Relaxed structures from a DFT study of these cases:
- an O vacancy with added N near the interface of amorphous SiO2 on amorphous InGaZnO4
- an O vacancy near the interface of amorphous SiO2 on amorphous InGaZnO4

They can include metastable forms and reference structures, such as a clean host or a free molecule. Learned potentials proposed many of the starting structures, and made any amorphous part.

A periodic cell (Ga20In20NO149Si35Zn20, charge +1), relaxed in r2SCAN:
245
Lattice="11 0 0 0 11 0 0 0 26.3236" pbc="T T T"
O 6.882 4.536 0.014
Si 9.334 10.088 0.109
O 4.741 10.264 0.105
O 7.639 9.955 0.198
O 6.705 1.877 0.372
O 9.767 0.554 0.484
O 1.567 7.454 0.526
Zn 8.813 2.142 0.598
O 4.641 3.75 0.576
Zn 0.461 5.775 0.554
Ga 6.283 0.144 0.73
O 2.164 2.476 0.735
O 2.1 10.397 0.828
In 5.408 5.793 0.944
O 9.559 6.01 0.988
O 6.635 7.473 1.152
O 10.041 9.031 1.157
In 8.639 7.582 1.837
Ga 0.946 8.726 1.889
Zn 3.01 3.849 1.963
In 1.913 0.991 2.212
O 9.041 3.209 2.187
O 1.069 4.703 2.169
O 6.053 10.787 2.5
O 4.268 5.4 2.682
Zn 4.597 9.377 2.652
Ga 10.689 3.591 2.838
O 2.71 8.448 2.853
O 0.011 7.463 3.093
O 0.763 10.258 3.138
O 5.999 2.813 3.159
O 0.474 2.022 3.365
O 3.518 10.917 3.363
O 3.151 2.53 3.474
Zn 7.867 2.494 3.508
O 8.196 8.55 3.611
Ga 5.524 4.477 3.758
O 6.982 5.598 3.842
Zn 0.856 5.873 3.821
Zn 3.656 6.985 3.767
Zn 7.444 10.283 3.804
In 5.05 1.188 4.028
O 8.576 0.807 4.227
O 5.131 8.233 4.221
Ga 2.249 9.828 4.187
O 10.368 4.526 4.478
In 10.652 0.558 4.609
Zn 6.831 7.412 4.725
In 9.957 8.063 4.785
O 2.388 6.123 4.985
Ga 2.594 2.154 5.206
In 8.375 4.963 5.327
O 6.243 10.887 5.294
O 4.743 4.544 5.432
O 1.766 0.518 5.457
O 7.35 3.13 5.537
O 2.707 8.976 5.729
O 10.608 9.757 5.665
O 8.508 6.971 5.78
Zn 5.079 9.345 5.938
O 4.287 1.84 5.967
Zn 10.837 3.538 6.189
O 0.187 6.989 6.242
In 7.88 1.151 6.349
O 10.077 1.739 6.337
O 1.841 3.49 6.326
Ga 3.137 4.916 6.287
Ga 1.933 7.501 6.542
Ga 5.64 3.461 6.692
O 6.185 7.95 6.866
O 9.46 4.649 7.215
In 2.217 10.448 7.31
O 3.21 6.4 7.421
Zn 10.13 10.048 7.465
O 8.255 10.298 7.459
O 6.246 1.905 7.603
O 6.568 4.929 7.578
O 4.356 10.128 7.617
Ga 10.184 6.364 7.654
Ga 4.717 0.927 7.836
Ga 7.561 8.64 7.841
O 3.986 3.892 7.898
Zn 5.263 6.573 7.923
O 1.659 8.532 8.212
Zn 10.45 1.641 8.326
O 2.932 1.233 8.406
O 0.48 10.974 8.366
Ga 2.416 3.015 8.483
Ga 7.996 4.037 8.459
O 8.934 7.486 8.476
O 8.575 2.19 8.579
O 0.6 3.108 8.925
O 0.497 5.886 8.884
In 2.383 6.907 9.464
O 4.545 7.57 9.495
O 5.514 0.542 9.656
Ga 7.094 1.55 9.705
O 7.118 8.805 9.695
O 6.662 3.381 9.842
O 8.893 5.065 9.837
Zn 4.841 4.036 9.854
In 4.929 9.548 9.902
Ga 10.764 4.457 9.959
Zn 0.975 9.643 9.973
Ga 8.135 6.899 10.139
O 3.128 3.056 10.318
O 3.689 5.529 10.54
O 2.892 10.157 10.69
O 10.418 10.582 10.675
In 2.719 1.155 10.899
O 6.682 6.127 10.973
In 8.575 9.726 10.955
O 8.111 0.865 11.132
O 1.468 8.036 11.08
O 9.731 3.127 11.374
O 0.683 5.097 11.431
Ga 4.952 6.706 11.411
O 9.215 7.603 11.447
Ga 10.16 1.237 11.611
In 7.759 4.11 11.566
Zn 2.597 4.37 11.667
O 0.971 1.748 11.93
O 4.801 8.61 11.94
O 5.694 2.322 12.255
In 0.174 6.995 12.384
N 5.934 3.753 12.564
In 2.713 9 12.738
O 7.551 9.53 12.739
O 3.395 1.097 12.921
Zn 10.984 3.965 12.861
O 4.386 6.185 13.106
O 9.773 0.223 13.225
Zn 7.701 0.555 13.191
O 5.778 0.077 13.417
Si 4.899 1.426 13.434
Zn 8.478 7.951 13.423
O 2.321 4.468 13.525
Ga 5.776 9.187 13.467
O 10.024 5.615 13.626
O 1.992 7.14 13.592
O 10.325 8.546 13.609
O 1.237 10.36 13.687
Si 3.038 5.892 13.948
In 1.585 1.536 13.996
Si 10.656 10.072 14.011
O 10.713 2.662 14.207
O 7.991 2.18 14.295
O 6.698 7.742 14.309
O 4.068 9.235 14.477
In 6.327 3.654 14.688
O 4.898 2.21 14.804
Si 9.356 2.598 15.091
Si 9.702 5.547 15.226
O 3.396 5.865 15.534
O 8.651 6.747 15.547
O 8.98 4.125 15.554
O 6.365 5.378 15.643
Si 6.996 6.822 15.632
O 10.258 10.233 15.578
O 1.996 2.055 15.875
Si 4.022 9.733 16.046
O 0.045 5.645 16.099
O 5.373 10.597 16.246
O 9.641 1.66 16.368
O 2.715 10.61 16.388
O 7.855 10.79 16.618
Si 9.44 0.08 16.683
O 4.448 3.838 16.939
Si 3.589 5.212 16.991
O 6.538 7.588 16.969
Si 2.419 1.078 17.062
O 4.092 8.532 17.112
Si 6.441 0.243 17.256
O 6.264 1.869 17.296
O 2.109 4.931 17.618
Si 0.583 5.471 17.613
O 3.736 1.522 17.91
Si 4.919 2.611 17.873
Si 5.182 7.599 17.861
O 4.446 6.171 17.988
O 1.262 0.997 18.178
O 9.988 10.723 18.152
O 0.538 6.953 18.274
O 10.604 4.484 18.455
O 6.274 10.702 18.776
Si 10.942 0.699 19.03
O 10.056 2.028 19.313
O 5.306 3.155 19.349
O 5.686 8.176 19.296
O 2.551 8.063 19.632
Si 1.091 7.359 19.726
Si 10.349 3.544 19.752
Si 5.762 9.685 19.92
O 0.359 0.017 20.422
O 3.121 4.094 20.427
O 4.233 9.97 20.386
O 0.096 8.395 20.472
Si 4.698 3.884 20.642
O 1.241 6.018 20.608
O 0.672 3.478 20.67
O 9.131 4.112 20.687
O 5.311 5.369 20.869
Si 3.272 8.782 20.902
Si 1.749 4.575 21.101
Si 0.57 9.704 21.319
O 6.646 9.816 21.26
O 4.036 7.628 21.759
O 2.11 9.481 21.777
O 4.958 3.003 21.972
Si 5.017 6.39 22.087
Si 8.822 3.955 22.268
O 7.53 3.028 22.514
O 6.465 6.966 22.472
O 1.906 4.68 22.7
O 10.748 9.872 22.674
Si 6.684 10.375 22.799
O 6.021 0.847 22.908
O 8.883 8.042 22.861
Si 6.088 2.446 22.98
O 10.151 3.397 23.002
O 8.539 5.398 23.024
O 8.262 10.601 23.13
Si 7.855 6.871 23.239
O 4.368 5.523 23.326
Si 9.392 9.493 23.41
Si 2.919 5.021 23.895
O 6.014 9.375 23.859
O 5.761 2.936 24.498
Si 10.564 3.403 24.572
O 2.363 6.307 24.733
O 0.731 2.314 24.831
O 2.965 3.659 24.793
O 7.594 6.913 24.854
O 9.704 9.455 24.989
O 2.989 0.886 25.142
O 2.834 9.055 25.083
O 10.902 4.894 25.169
O 9.127 3.139 25.323
Si 2.241 2.334 25.434
In 8.707 5.236 25.629
In 6.178 8.436 25.634
Si 2.759 7.54 25.707
Si 3.148 10.439 25.908
Si 5.938 3.212 26.08
O 4.312 7.254 26.186

A periodic cell (Ga20In20NO149Si35Zn20, charge +3, net moment 2 μB), relaxed in r2SCAN:
245
Lattice="11 0 0 0 11 0 0 0 26.3236" pbc="T T T"
O 6.897 4.527 0.017
Si 9.345 10.082 0.114
O 4.743 10.252 0.141
O 7.649 9.946 0.2
O 6.74 1.874 0.419
O 9.788 0.539 0.519
Zn 0.469 5.784 0.547
O 1.585 7.451 0.506
Zn 8.857 2.135 0.567
O 4.663 3.727 0.597
Ga 6.303 0.136 0.73
O 2.174 2.467 0.75
O 2.086 10.369 0.831
In 5.412 5.789 0.905
O 9.563 6.01 0.992
O 6.607 7.492 1.163
O 10.041 9.021 1.165
In 8.613 7.582 1.811
Ga 0.974 8.734 1.845
Zn 3.051 3.842 1.957
In 1.929 0.976 2.206
O 9.112 3.226 2.155
O 1.123 4.714 2.163
O 6.088 10.803 2.513
Zn 4.646 9.375 2.623
O 4.325 5.406 2.681
Ga 10.76 3.592 2.815
O 2.772 8.446 2.824
O 0.077 7.464 3.056
O 6.064 2.835 3.198
O 0.779 10.232 3.172
O 3.542 10.93 3.349
O 0.525 2.023 3.375
Zn 7.913 2.44 3.386
O 3.212 2.545 3.493
O 8.207 8.52 3.636
Zn 3.729 6.994 3.743
Ga 5.575 4.506 3.762
Zn 0.922 5.893 3.804
Zn 7.473 10.273 3.803
O 7.031 5.638 3.874
In 5.076 1.201 4.013
Ga 2.306 9.796 4.143
O 8.599 0.823 4.209
O 5.179 8.257 4.235
O 10.445 4.503 4.475
In 10.681 0.585 4.623
In 10.026 8.126 4.704
Zn 6.883 7.421 4.793
O 2.456 6.14 4.97
Ga 2.634 2.161 5.206
In 8.467 4.92 5.225
O 6.276 10.906 5.301
O 4.804 4.574 5.442
O 1.768 0.554 5.481
O 7.36 3.167 5.626
O 2.757 9.022 5.723
O 10.475 9.821 5.701
O 8.693 6.913 5.82
Zn 5.082 9.368 5.931
O 4.333 1.845 5.988
O 0.268 7.079 6.128
Zn 10.87 3.534 6.21
In 7.865 1.156 6.309
O 1.879 3.504 6.336
Ga 3.183 4.945 6.261
O 10.051 1.752 6.374
Ga 1.993 7.533 6.518
Ga 5.687 3.472 6.691
O 6.259 7.979 6.843
O 9.478 4.675 7.202
In 2.211 10.485 7.302
O 3.268 6.434 7.408
Ga 10.059 6.507 7.402
Zn 10.089 10.136 7.502
O 4.384 10.142 7.642
O 8.209 10.417 7.609
O 6.28 1.924 7.676
O 6.528 4.936 7.707
Ga 4.724 0.949 7.84
O 3.988 3.89 7.858
Zn 5.29 6.619 7.897
Ga 7.536 8.737 7.904
O 1.712 8.596 8.193
O 0.47 0.016 8.421
O 2.916 1.244 8.392
Zn 10.428 1.684 8.36
Ga 2.394 3.027 8.398
Ga 8.04 4.081 8.42
O 8.913 7.554 8.475
O 8.601 2.294 8.714
O 0.487 6.094 8.672
O 0.576 3.209 8.856
In 2.4 6.974 9.418
O 4.588 7.593 9.508
O 5.474 0.584 9.701
Ga 7.075 1.581 9.69
Zn 4.793 4.069 9.689
Ga 10.844 4.72 9.689
O 8.936 5.094 9.822
O 7.086 8.776 9.762
In 4.872 9.6 9.909
O 6.59 3.395 9.992
Zn 0.911 9.65 9.969
Ga 8.134 6.943 10.127
O 3.068 3.068 10.261
O 3.673 5.54 10.468
O 2.838 10.192 10.729
O 10.36 10.581 10.735
In 2.556 1.191 10.842
In 8.519 9.725 11.013
O 6.724 6.09 11.056
O 1.427 8.037 11.061
O 8.025 0.842 11.169
O 0.602 5.109 11.314
Ga 4.932 6.718 11.371
In 7.8 4.227 11.502
O 9.165 7.609 11.494
Zn 2.522 4.402 11.565
Ga 10.027 1.23 11.665
O 9.47 3.07 11.735
O 0.836 1.81 11.916
O 4.768 8.606 11.937
O 5.316 2.693 12.322
In 0.145 6.981 12.383
In 2.663 9.009 12.709
N 6.043 3.627 12.767
Zn 10.959 3.919 12.775
O 7.526 9.562 12.849
O 3.279 1.183 12.89
O 4.361 6.066 13.016
O 5.724 0.212 13.224
O 9.738 0.228 13.31
Zn 7.695 0.549 13.271
O 2.24 4.449 13.435
Ga 5.737 9.229 13.438
Si 4.741 1.44 13.473
Zn 8.445 7.951 13.505
O 10.02 5.548 13.6
O 2.005 7.121 13.562
O 10.311 8.531 13.63
O 1.206 10.368 13.696
Si 3.019 5.834 13.889
In 1.488 1.542 14.002
Si 10.636 10.052 14.05
O 10.713 2.696 14.267
O 6.58 7.755 14.313
O 4.054 9.366 14.419
O 7.948 2.111 14.483
O 4.831 2.196 14.835
Si 9.388 2.572 15.163
O 6.375 5.23 15.156
Si 9.675 5.506 15.195
O 8.578 6.696 15.412
In 6.416 3.285 15.453
O 3.406 5.761 15.475
Si 6.911 6.682 15.492
O 8.955 4.09 15.622
O 10.262 10.193 15.626
O 2.03 2.01 15.867
Si 4.036 9.752 16.021
O 10.99 5.648 16.096
O 5.383 10.645 16.212
O 9.695 1.633 16.429
O 2.726 10.569 16.456
O 7.862 10.82 16.63
Si 9.464 0.051 16.734
O 6.5 7.221 16.944
O 4.529 3.843 16.986
Si 3.533 5.173 16.966
O 4.187 8.483 16.979
Si 2.389 1.047 17.082
Si 6.445 0.237 17.258
O 6.24 1.918 17.269
O 2.061 4.814 17.539
Si 0.552 5.426 17.601
Si 5.171 7.517 17.821
O 3.706 1.513 17.945
Si 4.864 2.597 17.983
O 4.306 6.163 17.994
O 1.221 0.986 18.175
O 9.97 10.686 18.208
O 0.585 6.903 18.262
O 10.569 4.45 18.445
O 6.243 10.757 18.774
Si 10.927 0.68 19.075
O 5.728 8.191 19.188
O 10.032 2.005 19.341
O 5.327 3.099 19.424
O 2.576 8.041 19.61
Si 1.119 7.331 19.718
Si 10.334 3.527 19.766
Si 5.767 9.67 19.892
O 4.239 9.942 20.343
O 0.381 0.003 20.448
O 3.128 4.048 20.418
O 0.123 8.376 20.449
O 1.274 5.995 20.606
O 0.675 3.462 20.651
Si 4.694 3.862 20.706
O 9.126 4.109 20.699
O 5.313 5.347 20.874
Si 3.287 8.758 20.888
Si 1.758 4.546 21.1
O 6.655 9.786 21.225
Si 0.59 9.672 21.324
O 4.074 7.617 21.734
O 2.133 9.451 21.77
O 4.946 2.994 22.035
Si 5.035 6.376 22.096
Si 8.829 3.942 22.285
O 7.533 3.018 22.524
O 6.487 6.942 22.469
O 1.927 4.636 22.697
O 10.777 9.826 22.682
Si 6.705 10.351 22.77
O 6.042 0.823 22.872
O 8.903 8.016 22.876
Si 6.105 2.417 23.003
O 10.172 3.388 22.994
O 8.55 5.377 23.06
O 8.283 10.575 23.091
O 4.377 5.515 23.33
Si 7.868 6.855 23.256
Si 9.41 9.473 23.41
O 6.029 9.362 23.837
Si 2.926 5.009 23.895
O 5.784 2.875 24.53
Si 10.584 3.395 24.566
O 2.357 6.308 24.701
O 0.747 2.307 24.838
O 2.979 3.662 24.817
O 7.593 6.906 24.868
O 9.711 9.464 24.991
O 2.851 9.055 25.074
O 3.004 0.88 25.168
O 10.915 4.883 25.175
O 9.136 3.13 25.3
Si 2.255 2.33 25.446
In 8.725 5.225 25.625
In 6.179 8.434 25.617
Si 2.767 7.533 25.677
Si 3.153 10.427 25.916
Si 5.963 3.191 26.102
O 4.323 7.236 26.145

A periodic cell (Ga20In20NO149Si35Zn20, charge -1), relaxed in r2SCAN:
245
Lattice="11 0 0 0 11 0 0 0 26.3236" pbc="T T T"
O 6.899 4.549 0.004
O 4.785 10.298 0.028
Si 9.337 10.066 0.114
O 7.645 9.967 0.167
O 9.784 0.543 0.424
O 6.74 1.889 0.393
O 1.554 7.48 0.523
Zn 8.858 2.135 0.628
O 4.661 3.757 0.567
Zn 0.475 5.774 0.598
Ga 6.3 0.155 0.725
O 2.185 2.508 0.72
O 2.14 10.453 0.799
In 5.426 5.795 0.963
O 9.572 6.021 1
O 6.677 7.457 1.159
O 10.01 9.026 1.186
In 8.664 7.55 1.941
Ga 0.916 8.691 1.936
Zn 2.997 3.879 1.991
In 1.908 1.003 2.196
O 9.027 3.241 2.181
O 1.067 4.728 2.199
O 6.07 10.765 2.477
O 4.294 5.394 2.683
Zn 4.633 9.36 2.717
O 2.707 8.442 2.833
Ga 10.679 3.612 2.859
O 5.989 2.836 3.137
O 10.941 7.46 3.11
O 0.742 10.237 3.121
O 0.416 1.996 3.276
O 3.528 10.909 3.309
O 3.122 2.514 3.424
Zn 7.856 2.508 3.504
O 8.175 8.552 3.681
Ga 5.553 4.496 3.793
Zn 3.65 6.979 3.764
O 7.013 5.62 3.884
Zn 0.791 5.891 3.941
Zn 7.413 10.284 3.867
In 5.043 1.192 3.993
O 8.564 0.821 4.224
O 5.136 8.191 4.249
Ga 2.251 9.847 4.153
O 10.349 4.528 4.482
In 10.652 0.6 4.645
In 9.956 8.168 4.835
Zn 6.829 7.394 4.87
O 2.413 6.133 4.952
Ga 2.567 2.208 5.176
O 6.15 10.855 5.256
O 1.767 0.544 5.351
O 4.759 4.582 5.448
In 8.391 4.95 5.388
O 7.31 3.141 5.519
O 2.645 8.988 5.694
O 8.559 6.967 5.842
O 10.612 9.836 5.774
O 4.28 1.9 5.876
Zn 5.03 9.287 5.967
O 0.19 6.981 6.135
O 1.851 3.574 6.209
In 7.962 1.237 6.346
O 10.142 1.844 6.301
Zn 10.88 3.647 6.322
Ga 3.15 4.965 6.313
Ga 1.9 7.517 6.533
Ga 5.625 3.491 6.722
O 6.202 7.915 6.945
O 9.478 4.763 7.245
In 1.985 10.472 7.234
O 8.183 10.468 7.427
O 6.151 1.803 7.533
O 3.035 6.388 7.458
O 4.231 10.118 7.545
Ga 4.508 0.941 7.628
O 6.614 4.897 7.594
Ga 10.045 6.581 7.572
Zn 10.058 9.811 7.659
O 3.989 3.89 7.902
Ga 7.527 8.798 7.867
O 2.736 1.277 8.066
O 1.579 8.61 8.181
O 9.233 8.101 8.273
Zn 10.379 1.658 8.365
O 8.499 2.213 8.394
Zn 5.67 6.593 8.385
Ga 2.412 2.991 8.527
O 0.332 10.989 8.469
Ga 7.954 4.012 8.572
O 0.575 3.239 8.771
O 0.394 6.107 8.824
Ga 6.825 1.431 9.322
In 2.287 6.964 9.424
O 4.349 7.621 9.525
O 5.039 0.697 9.576
O 6.855 9.048 9.577
Ga 10.767 4.632 9.722
In 4.775 9.605 9.729
O 6.596 3.262 9.842
O 8.936 4.97 9.81
Zn 4.824 4.118 9.875
Zn 1 9.727 10.044
O 3.146 3.017 10.283
O 6.235 6.027 10.398
O 3.42 5.553 10.638
O 7.667 0.634 10.742
O 2.936 10.196 10.817
In 8.417 9.592 10.857
O 10.355 10.364 10.872
O 1.419 8.042 11.101
In 3.413 1.185 11.203
Ga 7.917 5.794 11.198
O 9.722 2.486 11.334
Ga 4.771 6.711 11.341
O 0.407 4.94 11.424
Zn 2.236 4.225 11.541
O 8.942 7.314 11.58
In 7.61 2.549 11.743
Ga 10.637 0.97 11.815
O 1.363 1.621 11.979
O 5.489 2.099 12.071
O 4.814 8.49 12.072
In 0.196 6.911 12.374
Zn 9.972 4.008 12.628
N 7.857 4.5 12.555
In 2.755 8.943 12.744
O 7.592 9.516 12.777
O 4.679 5.738 13.095
O 9.994 0.11 13.406
O 3.561 1.073 13.364
O 2.268 6.861 13.365
O 2.538 4.185 13.458
Zn 8.527 7.896 13.455
Si 5.126 1.516 13.56
O 10.383 8.423 13.644
Ga 5.807 9.207 13.552
Zn 7.961 0.192 13.712
O 5.963 0.121 13.793
O 10.204 5.671 13.754
O 1.401 10.098 13.787
Si 3.213 5.626 13.88
In 1.82 2.174 14
In 6.288 4.377 13.957
O 8.198 2.057 14.063
O 10.776 2.812 14.063
Si 10.852 9.899 14.12
O 6.798 7.809 14.438
O 5.354 2.684 14.62
O 4.134 9.176 14.559
Si 9.452 2.572 14.973
Si 9.771 5.495 15.293
O 3.454 5.679 15.485
O 9.059 4.054 15.554
O 6.355 5.445 15.659
O 8.718 6.68 15.688
Si 7.08 6.842 15.737
O 10.359 10.027 15.684
O 2.078 2.115 15.991
Si 4.053 9.717 16.099
O 9.778 1.567 16.206
O 0.111 5.609 16.174
O 5.391 10.587 16.351
O 2.755 10.597 16.463
O 7.924 10.783 16.524
Si 9.534 0.026 16.641
O 4.478 3.764 17.021
Si 3.664 5.141 16.995
Si 2.478 1.072 17.117
O 6.63 7.604 17.087
O 4.138 8.511 17.171
Si 6.536 0.193 17.28
O 6.344 1.797 17.404
O 2.185 4.946 17.664
Si 0.663 5.484 17.664
Si 4.999 2.556 17.926
Si 5.231 7.573 17.904
O 3.804 1.471 17.987
O 4.511 6.137 17.966
O 1.308 0.971 18.235
O 9.981 10.767 18.167
O 0.628 6.984 18.296
O 10.672 4.534 18.535
O 6.472 10.574 18.783
Si 10.958 0.715 19.044
O 10.097 2.062 19.316
O 5.381 3.123 19.407
O 5.693 8.113 19.376
Si 1.189 7.377 19.742
O 2.633 8.109 19.651
Si 10.382 3.567 19.791
Si 5.865 9.637 19.941
O 3.14 3.995 20.445
O 4.346 10.002 20.404
O 0.312 0.025 20.455
O 0.186 8.389 20.511
O 1.366 6.021 20.596
O 0.681 3.497 20.74
Si 4.724 3.858 20.667
O 9.145 4.117 20.71
O 5.264 5.375 20.878
Si 3.349 8.839 20.915
Si 1.803 4.567 21.116
Si 0.62 9.723 21.339
O 6.744 9.777 21.284
O 4.069 7.674 21.802
O 2.182 9.577 21.755
O 4.993 3.007 22.016
Si 5.035 6.412 22.096
Si 8.846 3.958 22.292
O 6.509 6.954 22.429
O 7.565 3.018 22.536
O 1.962 4.72 22.709
O 10.82 9.834 22.716
Si 6.757 10.357 22.813
O 6.081 0.827 22.9
O 8.92 8.032 22.857
Si 6.127 2.428 23.003
O 10.176 3.41 23.023
O 8.559 5.399 23.039
O 8.334 10.598 23.147
Si 7.875 6.875 23.242
O 4.414 5.561 23.358
Si 9.445 9.469 23.431
Si 2.96 5.057 23.917
O 6.087 9.345 23.855
O 5.796 2.903 24.517
Si 10.592 3.425 24.594
O 2.394 6.338 24.746
O 0.768 2.342 24.817
O 3.004 3.686 24.79
O 7.598 6.917 24.847
O 9.732 9.399 25.009
O 3.024 0.921 25.106
O 2.855 9.076 25.081
O 10.929 4.918 25.18
O 9.162 3.152 25.349
Si 2.277 2.361 25.43
In 8.725 5.252 25.652
Si 2.77 7.573 25.732
In 6.2 8.445 25.665
Si 3.181 10.476 25.888
Si 5.965 3.215 26.097
O 4.321 7.28 26.224

A periodic cell (Ga20In20NO149Si35Zn20, net moment 1 μB), relaxed in r2SCAN:
245
Lattice="11 0 0 0 11 0 0 0 26.3236" pbc="T T T"
O 6.895 4.551 0.008
Si 9.334 10.086 0.113
O 4.77 10.302 0.067
O 7.641 9.974 0.181
O 9.777 0.56 0.443
O 6.736 1.898 0.411
O 1.567 7.483 0.525
Zn 8.855 2.158 0.623
O 4.655 3.76 0.573
Zn 0.468 5.79 0.595
Ga 6.299 0.162 0.738
O 2.179 2.514 0.732
O 2.119 10.438 0.817
In 5.424 5.805 0.942
O 9.563 6.035 1
O 6.663 7.478 1.165
O 10.018 9.046 1.183
In 8.655 7.579 1.918
Ga 0.942 8.727 1.912
Zn 3.018 3.887 1.985
In 1.918 1.013 2.205
O 9.06 3.244 2.196
O 1.082 4.741 2.201
O 6.083 10.786 2.501
O 4.327 5.41 2.69
Zn 4.647 9.379 2.716
O 2.737 8.462 2.839
Ga 10.708 3.622 2.872
O 10.98 7.483 3.094
O 0.758 10.252 3.146
O 6.024 2.85 3.171
O 0.463 2.021 3.326
O 3.537 10.936 3.329
O 3.159 2.544 3.448
Zn 7.883 2.496 3.497
O 8.187 8.555 3.691
Ga 5.581 4.517 3.797
Zn 3.688 6.998 3.758
O 7.042 5.636 3.923
Zn 0.825 5.915 3.915
Zn 7.431 10.296 3.88
In 5.061 1.21 4.014
O 8.581 0.833 4.248
Ga 2.272 9.85 4.159
O 5.163 8.221 4.267
O 10.386 4.537 4.509
In 10.668 0.617 4.668
In 9.988 8.187 4.803
O 2.443 6.141 4.944
Zn 6.859 7.409 4.889
Ga 2.589 2.22 5.182
O 6.184 10.89 5.289
O 1.781 0.569 5.396
In 8.425 4.947 5.393
O 4.794 4.59 5.461
O 7.317 3.155 5.581
O 2.681 9.016 5.713
O 10.611 9.847 5.778
O 4.292 1.901 5.922
O 8.622 6.966 5.866
Zn 5.056 9.315 5.978
O 0.224 7.008 6.112
O 10.139 1.867 6.321
O 1.895 3.568 6.282
Zn 10.899 3.661 6.335
Ga 3.185 4.989 6.296
In 7.954 1.244 6.373
Ga 1.927 7.533 6.524
Ga 5.663 3.51 6.742
O 6.24 7.939 6.948
O 9.484 4.775 7.289
In 2.022 10.494 7.255
O 3.063 6.402 7.45
Ga 10.035 6.625 7.514
O 8.199 10.5 7.474
O 6.167 1.833 7.623
O 4.275 10.145 7.58
Ga 4.539 0.967 7.669
O 6.624 4.914 7.66
Zn 10.068 9.829 7.653
O 4.031 3.908 7.912
Ga 7.545 8.826 7.891
O 2.776 1.268 8.195
O 1.606 8.624 8.186
O 9.245 8.121 8.295
Zn 10.391 1.665 8.354
Zn 5.68 6.603 8.364
O 0.348 0.001 8.469
O 8.52 2.228 8.463
Ga 2.423 3.034 8.458
Ga 7.989 4.035 8.611
O 0.589 3.252 8.759
O 0.406 6.156 8.777
Ga 6.853 1.47 9.422
In 2.318 6.965 9.409
O 4.381 7.627 9.504
O 6.868 9.084 9.602
O 5.064 0.713 9.691
Ga 10.81 4.68 9.663
In 4.787 9.61 9.74
Zn 4.864 4.095 9.847
O 6.653 3.305 9.931
O 8.979 4.945 9.903
Zn 0.964 9.648 9.984
O 3.153 3.032 10.256
O 6.306 6.107 10.427
O 3.508 5.554 10.588
O 2.875 10.122 10.747
O 7.707 0.69 10.86
In 8.399 9.613 10.897
O 10.348 10.32 10.851
In 3.191 1.127 10.996
O 1.416 8.001 11.098
Ga 7.978 5.904 11.192
O 0.555 4.976 11.337
Ga 4.802 6.725 11.331
O 9.798 2.508 11.413
Zn 2.39 4.267 11.538
O 9.013 7.361 11.627
Ga 10.603 0.887 11.815
In 7.756 2.644 11.836
O 1.3 1.597 11.973
O 4.776 8.489 12.056
O 5.702 2.459 12.322
In 0.155 6.908 12.355
Zn 10.611 3.815 12.609
N 7.552 4.678 12.58
In 2.714 8.93 12.732
O 7.581 9.466 12.815
O 3.614 1.08 13.086
O 4.56 5.723 13.096
O 9.945 0.045 13.398
O 2.172 6.862 13.413
Si 5.125 1.524 13.537
O 2.448 4.165 13.47
Zn 8.519 7.896 13.548
Ga 5.768 9.192 13.539
O 10.154 5.492 13.619
O 5.948 0.121 13.684
Zn 7.928 0.188 13.699
O 10.412 8.376 13.714
O 1.38 10.148 13.767
Si 3.108 5.622 13.908
In 1.912 2.019 13.997
O 8.233 2.072 14.019
In 5.947 4.242 13.974
Si 10.843 9.878 14.146
O 10.868 2.693 14.16
O 6.673 7.759 14.416
O 4.088 9.202 14.521
O 5.114 2.529 14.781
Si 9.472 2.535 14.982
Si 9.744 5.441 15.192
O 9.065 4.015 15.528
O 3.42 5.638 15.496
O 8.658 6.64 15.455
O 6.331 5.332 15.618
Si 7.008 6.752 15.662
O 10.365 10.026 15.705
O 2.121 2.034 15.976
O 0.049 5.648 16.109
Si 4.054 9.69 16.086
O 9.731 1.544 16.229
O 5.382 10.586 16.29
O 2.743 10.527 16.496
O 7.901 10.757 16.494
Si 9.506 0.002 16.662
Si 3.602 5.116 17.024
Si 2.477 1.01 17.139
O 4.405 3.737 17.074
O 6.654 7.46 17.068
O 4.201 8.462 17.114
Si 6.512 0.179 17.256
O 6.32 1.781 17.399
O 2.101 4.946 17.638
Si 0.583 5.499 17.62
Si 4.971 2.522 17.946
Si 5.254 7.513 17.89
O 3.795 1.413 18.013
O 4.464 6.113 17.976
O 1.272 0.944 18.216
O 9.939 10.753 18.189
O 0.56 6.99 18.264
O 10.594 4.538 18.481
O 6.453 10.537 18.744
Si 10.929 0.711 19.05
O 10.076 2.067 19.293
O 5.718 8.08 19.346
O 5.363 3.083 19.423
O 2.594 8.101 19.599
Si 1.144 7.381 19.707
Si 10.35 3.578 19.761
Si 5.854 9.608 19.916
O 4.326 9.965 20.345
O 3.135 4.028 20.432
O 0.293 0.038 20.463
O 0.153 8.403 20.478
O 1.327 6.031 20.567
O 0.669 3.514 20.683
Si 4.715 3.849 20.671
O 9.128 4.121 20.702
O 5.29 5.355 20.871
Si 3.323 8.813 20.867
Si 1.783 4.582 21.091
Si 0.603 9.72 21.326
O 6.715 9.773 21.266
O 4.048 7.646 21.745
O 2.169 9.556 21.719
O 4.964 3.007 22.029
Si 5.026 6.401 22.075
Si 8.831 3.963 22.285
O 6.486 6.965 22.434
O 7.546 3.026 22.531
O 1.935 4.723 22.689
O 10.818 9.818 22.712
Si 6.745 10.361 22.794
O 6.071 0.83 22.886
O 8.905 8.034 22.862
Si 6.112 2.429 23.002
O 10.166 3.418 23.016
O 8.542 5.403 23.036
O 8.326 10.599 23.115
Si 7.857 6.878 23.239
O 4.389 5.557 23.335
Si 9.434 9.474 23.422
Si 2.936 5.058 23.897
O 6.08 9.361 23.853
O 5.789 2.895 24.524
Si 10.581 3.432 24.588
O 2.38 6.344 24.73
O 0.752 2.346 24.829
O 2.982 3.693 24.786
O 7.582 6.919 24.848
O 9.715 9.427 25.004
O 3.008 0.922 25.132
O 2.851 9.083 25.085
O 10.918 4.924 25.181
O 9.147 3.164 25.341
Si 2.262 2.368 25.437
In 8.72 5.264 25.645
Si 2.769 7.572 25.717
In 6.196 8.456 25.656
Si 3.17 10.475 25.904
Si 5.96 3.216 26.1
O 4.322 7.278 26.199
